Relaxed structures: P-3m1 Ag2F(10-10) on P63mc InN(11-20)

2 cells of Ag2F(10-10) on 1 of InN(11-20), with [0001] along [0001]; the film is strained by +3.2% and +0.2% in the plane and −1.7% along its normal. The learned potential PET-MAD placed the film on the substrate, for up to three pairs of terminations. DFT then relaxed up to 6 Å on each side of the interface, with the rest of the substrate held and the rest of the film rigid, and the same atoms of each slab alone.

The interface (20 Ag, 10 F, 26 In and 26 N atoms), relaxed in r2SCAN+rVV10:
82
Lattice="5.723 0 0 0 6.1322 0 0 0 48" pbc="T T F"
N 0.712 1.997 6.807
N 3.573 4.13 6.81
In 2.737 2.245 7.056
In 5.599 3.882 7.059
In 0.01 0.993 8.559
N 3.57 1.031 8.604
N 0.709 5.1 8.605
In 2.872 5.137 8.561
N 0.695 2.032 10.361
In 2.865 2.053 10.398
In 0.003 4.077 10.399
N 3.556 4.099 10.361
In 0.011 1.022 12.14
N 3.566 1.022 12.14
N 0.705 5.11 12.14
In 2.872 5.11 12.14
N 0.705 2.044 13.91
In 2.872 2.044 13.91
In 0.011 4.088 13.91
N 3.566 4.088 13.91
In 0.011 1.022 15.681
N 3.566 1.022 15.681
N 0.705 5.11 15.681
In 2.872 5.11 15.681
N 0.705 2.044 17.451
In 2.872 2.044 17.451
In 0.011 4.088 17.451
N 3.566 4.088 17.451
In 0.011 1.022 19.221
N 3.566 1.022 19.221
N 0.705 5.11 19.221
In 2.872 5.11 19.221
N 0.705 2.044 20.991
In 2.872 2.044 20.991
In 0.011 4.088 20.991
N 3.566 4.088 20.991
In 0.011 1.022 22.761
N 3.566 1.022 22.761
N 0.705 5.11 22.761
In 2.872 5.11 22.761
N 0.701 2.038 24.531
In 2.869 2.036 24.54
In 0.011 4.081 24.525
N 3.569 4.076 24.512
In 0.007 1.02 26.317
N 3.557 1.013 26.327
N 0.712 5.119 26.287
In 2.87 5.096 26.276
In 0.03 4.048 28.019
N 3.615 4.012 27.987
N 0.697 2.045 28.06
In 2.821 2.039 28.107
Ag 3.278 5.578 29.398
F 0.677 5.312 29.584
Ag 5.085 1.371 29.734
F 0.683 2.919 30.86
Ag 2.409 1.444 31.063
Ag 2.158 4.5 31.555
Ag 4.4 6.021 32.091
Ag 4.438 2.974 32.192
F 0.425 1.297 32.988
F 0.331 4.575 33.07
Ag 2.106 2.881 33.826
Ag 2.13 6.057 33.873
Ag 4.329 1.4 34.688
Ag 4.25 4.468 34.675
F 0.295 2.914 35.514
F 0.295 5.98 35.514
Ag 2.045 1.438 36.369
Ag 2.045 4.504 36.369
Ag 4.246 2.953 37.231
Ag 4.246 6.019 37.231
F 0.055 1.426 38.264
F 0.055 4.492 38.264
Ag 1.911 2.968 38.757
Ag 1.911 6.034 38.757
Ag 3.873 1.435 40.001
Ag 3.873 4.501 40.001
Ag 1.307 1.433 40.998
Ag 1.307 4.5 40.998
F 5.277 2.973 41.145
F 5.277 6.039 41.145

The strained slab of P-3m1 Ag2F(10-10) alone (20 Ag and 10 F atoms), relaxed in r2SCAN+rVV10:
30
Lattice="5.723 0 0 0 6.1322 0 0 0 25.6" pbc="T T F"
F 1.092 2.929 7.202
F 1.092 5.995 7.202
Ag 5.061 1.396 7.369
Ag 5.061 4.462 7.369
Ag 2.492 1.397 8.356
Ag 2.492 4.463 8.356
Ag 4.451 2.929 9.596
Ag 4.451 5.996 9.596
F 0.581 1.4 10.073
F 0.581 4.466 10.073
Ag 2.118 2.938 11.085
Ag 2.118 6.004 11.085
Ag 4.265 1.395 11.991
Ag 4.265 4.461 11.991
F 0.251 2.907 12.77
F 0.251 5.974 12.77
Ag 2 1.431 13.624
Ag 2 4.498 13.624
Ag 4.202 2.946 14.487
Ag 4.202 6.012 14.487
F 0.011 1.42 15.52
F 0.011 4.486 15.52
Ag 1.867 2.961 16.013
Ag 1.867 6.027 16.013
Ag 3.829 1.429 17.257
Ag 3.829 4.495 17.257
Ag 1.263 1.427 18.254
Ag 1.263 4.493 18.254
F 5.232 2.966 18.401
F 5.232 6.032 18.401
